Relaxed structures: Fm-3m Ag(111) on Fm-3m Rb2PtCl6(111)

16 cells of Ag(111) on 3 of Rb2PtCl6(111), with [1-10] along [1-21]; the film is strained by +4.3% and +4.3% in the plane and −3.3% along its normal. The learned potential PET-MAD placed the film on the substrate, for up to three pairs of terminations. DFT then relaxed up to 6 Å on each side of the interface, with the rest of the substrate held and the rest of the film rigid, and the same atoms of each slab alone.

The interface (Ag80Cl72Pt12Rb24), relaxed in r2SCAN+rVV10:
188
Lattice="0 12.0461 0 -10.4322 -6.0231 0 0 0 44.8" pbc="T T F"
Cl -8.774 -5.065 6.593
Cl -6.953 -1.909 6.591
Cl -8.608 0.957 6.593
Cl -5.296 0.958 6.593
Cl -1.654 0.957 6.593
Cl -10.431 4.114 6.591
Cl -3.476 4.114 6.591
Cl -5.131 6.98 6.593
Cl -1.819 6.981 6.593
Rb -10.427 -2.01 6.696
Rb -6.95 4.013 6.696
Rb -3.472 10.036 6.696
Pt -10.428 -6.021 7.934
Pt -6.951 0.002 7.934
Pt -3.474 6.025 7.934
Cl -10.431 -4.126 9.304
Cl -8.593 -0.95 9.302
Cl -5.311 -0.946 9.303
Cl -6.954 1.897 9.304
Cl -8.788 5.077 9.303
Cl -5.116 5.074 9.302
Cl -1.833 5.077 9.303
Cl -3.476 7.92 9.304
Cl -1.639 11.096 9.302
Rb -6.951 -4.013 9.402
Rb -10.429 2.01 9.402
Rb -3.474 2.01 9.402
Rb -6.955 0 12.244
Rb 0 0 12.244
Rb -3.477 6.023 12.244
Cl -8.604 -3.063 12.317
Cl -5.305 -3.063 12.317
Cl -3.477 0.103 12.317
Cl -8.783 2.96 12.317
Cl -5.127 2.96 12.317
Cl -1.828 2.96 12.317
Cl -6.955 6.126 12.317
Cl 0 6.126 12.317
Cl -1.65 8.983 12.317
Pt -6.955 -4.015 13.664
Pt -3.477 2.008 13.664
Pt 0 8.031 13.664
Cl -8.604 -4.968 15.011
Cl -6.955 -2.111 15.011
Cl -8.783 1.055 15.011
Cl -5.127 1.055 15.011
Cl -1.828 1.055 15.011
Cl -3.477 3.912 15.011
Cl -5.305 7.078 15.011
Cl -1.65 7.078 15.011
Cl 0 9.936 15.011
Rb -3.477 -2.008 15.083
Rb -6.955 4.015 15.083
Rb 0 4.015 15.083
Rb -6.955 -4.015 17.923
Rb -3.477 2.008 17.923
Rb 0 8.031 17.923
Cl -8.783 -1.055 17.995
Cl -5.127 -1.055 17.995
Cl -1.828 -1.055 17.995
Cl -6.955 2.111 17.995
Cl 0 2.111 17.995
Cl -8.604 4.968 17.995
Cl -5.305 4.968 17.995
Cl -1.65 4.968 17.995
Cl -3.477 8.134 17.995
Pt -3.477 -2.008 19.342
Pt -6.955 4.015 19.342
Pt 0 4.015 19.342
Cl -8.783 -2.96 20.689
Cl -5.127 -2.96 20.689
Cl -3.477 -0.103 20.689
Cl -8.604 3.063 20.689
Cl -5.305 3.063 20.689
Cl -1.65 3.063 20.689
Cl -6.955 5.92 20.689
Cl 0 5.92 20.689
Cl -1.828 9.086 20.689
Rb -6.955 0 20.762
Rb 0 0 20.762
Rb -3.477 6.023 20.762
Rb -10.322 -2.063 23.506
Cl -6.903 -2.017 23.527
Rb -3.535 -1.995 23.509
Rb -7.003 4.056 23.512
Cl -8.682 7.022 23.529
Cl -8.54 0.981 23.728
Cl -5.091 6.911 23.708
Cl -1.786 6.915 23.703
Cl -0.094 10.186 23.738
Cl -1.642 0.948 23.844
Cl -5.333 0.983 23.847
Cl -3.462 4.107 23.881
Pt -6.987 -0.016 25.142
Pt -10.412 6.019 25.148
Pt -3.455 6.049 25.172
Rb -7.012 -3.984 25.923
Rb -10.406 2.03 26.012
Rb -3.484 1.946 26.153
Cl -8.711 -0.964 26.434
Cl -8.723 5.002 26.42
Cl -3.47 8.048 26.43
Cl -5.408 -0.984 26.619
Cl -10.381 -4.18 26.656
Cl -1.811 5.16 26.732
Cl -5.139 5.185 26.752
Cl -7.016 2.038 27.104
Cl -1.735 10.957 27.099
Ag -8.67 -4.036 29.122
Ag -6.098 -2.547 29.123
Ag -8.7 -1.046 29.068
Ag -3.514 -1.036 29.11
Ag -6.015 0.443 29.1
Ag -0.867 0.568 29.101
Ag -8.76 1.981 29.145
Ag -0.876 3.504 29.103
Ag -6.056 3.56 29.093
Ag -8.682 5.024 29.064
Ag -3.459 4.953 29.109
Ag -6.098 6.536 29.114
Ag -0.861 6.494 29.136
Ag -3.494 8.017 29.077
Ag -0.85 9.447 29.151
Ag -3.462 1.998 29.329
Ag -7.815 0.453 31.343
Ag -7.828 3.518 31.343
Ag -10.407 5.017 31.336
Ag -7.83 -2.522 31.355
Ag -10.396 -1.034 31.357
Ag -5.205 -1.012 31.357
Ag -2.567 0.417 31.391
Ag -10.429 1.978 31.367
Ag -5.291 1.994 31.383
Ag -0.006 1.986 31.356
Ag -2.568 3.553 31.403
Ag -5.206 4.994 31.353
Ag -7.824 6.489 31.354
Ag -2.633 6.519 31.351
Ag -5.203 8.005 31.356
Ag -2.623 9.492 31.359
Ag -9.568 -2.546 33.628
Ag -6.96 -1.04 33.628
Ag -9.568 0.465 33.628
Ag -4.351 0.465 33.628
Ag -6.96 1.971 33.628
Ag -1.743 1.971 33.628
Ag -9.568 3.477 33.628
Ag -4.351 3.477 33.628
Ag -6.96 4.983 33.628
Ag -1.743 4.982 33.628
Ag -9.568 6.488 33.628
Ag -4.351 6.488 33.628
Ag -6.96 7.994 33.628
Ag -1.743 7.994 33.628
Ag -4.351 9.5 33.628
Ag -1.743 11.006 33.628
Ag -8.698 -4.056 35.899
Ag -6.09 -2.55 35.899
Ag -8.698 -1.044 35.899
Ag -3.482 -1.044 35.899
Ag -6.09 0.462 35.899
Ag -0.874 0.462 35.899
Ag -8.698 1.968 35.899
Ag -3.482 1.968 35.899
Ag -6.09 3.473 35.899
Ag -0.874 3.473 35.899
Ag -8.698 4.979 35.899
Ag -3.482 4.979 35.899
Ag -6.09 6.485 35.899
Ag -0.874 6.485 35.899
Ag -3.482 7.991 35.899
Ag -0.874 9.496 35.899
Ag -7.83 -2.547 38.167
Ag -5.221 -1.042 38.167
Ag -7.83 0.464 38.167
Ag -2.613 0.464 38.167
Ag -5.221 1.97 38.167
Ag -0.005 1.97 38.167
Ag -7.83 3.476 38.167
Ag -2.613 3.476 38.167
Ag -5.221 4.981 38.167
Ag -0.005 4.981 38.167
Ag -7.83 6.487 38.167
Ag -2.613 6.487 38.167
Ag -5.221 7.993 38.167
Ag -0.005 7.993 38.167
Ag -2.613 9.499 38.167
Ag -0.005 11.004 38.167

The strained slab of Fm-3m Ag(111) alone (Ag80), relaxed in r2SCAN+rVV10:
80
Lattice="0 12.0461 0 -10.4322 -6.0231 0 0 0 22.4" pbc="T T F"
Ag -8.681 -4.041 6.667
Ag -6.074 -2.535 6.667
Ag -8.681 -1.03 6.668
Ag -3.466 -1.03 6.668
Ag -6.074 0.477 6.668
Ag -0.857 0.477 6.668
Ag -8.682 1.982 6.667
Ag -3.465 1.982 6.663
Ag -6.073 3.488 6.668
Ag -0.856 3.488 6.668
Ag -8.681 4.994 6.668
Ag -3.466 4.993 6.668
Ag -6.074 6.499 6.667
Ag -0.857 6.499 6.667
Ag -3.466 8.005 6.667
Ag -0.858 9.51 6.667
Ag -10.418 -4.041 8.93
Ag -7.81 -2.536 8.931
Ag -10.419 -1.03 8.931
Ag -5.203 -1.03 8.931
Ag -7.81 0.475 8.93
Ag -2.594 0.475 8.93
Ag -10.419 1.982 8.932
Ag -5.202 1.982 8.93
Ag -7.81 3.487 8.931
Ag -2.594 3.487 8.93
Ag -10.419 4.993 8.93
Ag -5.202 4.993 8.931
Ag -7.81 6.499 8.931
Ag -2.595 6.499 8.93
Ag -5.203 8.005 8.931
Ag -2.595 9.51 8.93
Ag -9.55 -2.538 11.198
Ag -6.942 -1.032 11.198
Ag -9.55 0.474 11.198
Ag -4.334 0.474 11.198
Ag -6.942 1.979 11.198
Ag -1.726 1.979 11.198
Ag -9.55 3.485 11.198
Ag -4.334 3.485 11.198
Ag -6.942 4.991 11.198
Ag -1.726 4.991 11.198
Ag -9.55 6.497 11.198
Ag -4.334 6.497 11.198
Ag -6.942 8.002 11.198
Ag -1.726 8.002 11.198
Ag -4.334 9.508 11.198
Ag -1.726 11.014 11.198
Ag -8.68 -4.047 13.469
Ag -6.072 -2.541 13.469
Ag -8.68 -1.035 13.469
Ag -3.464 -1.036 13.469
Ag -6.072 0.47 13.469
Ag -0.856 0.47 13.469
Ag -8.68 1.976 13.469
Ag -3.464 1.976 13.469
Ag -6.072 3.482 13.469
Ag -0.856 3.482 13.469
Ag -8.68 4.987 13.469
Ag -3.464 4.987 13.469
Ag -6.072 6.493 13.469
Ag -0.856 6.493 13.469
Ag -3.464 7.999 13.469
Ag -0.856 9.505 13.469
Ag -10.42 -4.045 15.737
Ag -7.812 -2.539 15.737
Ag -10.42 -1.033 15.737
Ag -5.204 -1.033 15.737
Ag -7.812 0.473 15.737
Ag -2.595 0.472 15.737
Ag -10.42 1.978 15.737
Ag -5.204 1.978 15.737
Ag -7.812 3.484 15.737
Ag -2.595 3.484 15.737
Ag -10.42 4.99 15.737
Ag -5.204 4.99 15.737
Ag -7.812 6.496 15.737
Ag -2.595 6.496 15.737
Ag -5.204 8.001 15.737
Ag -2.595 9.507 15.737
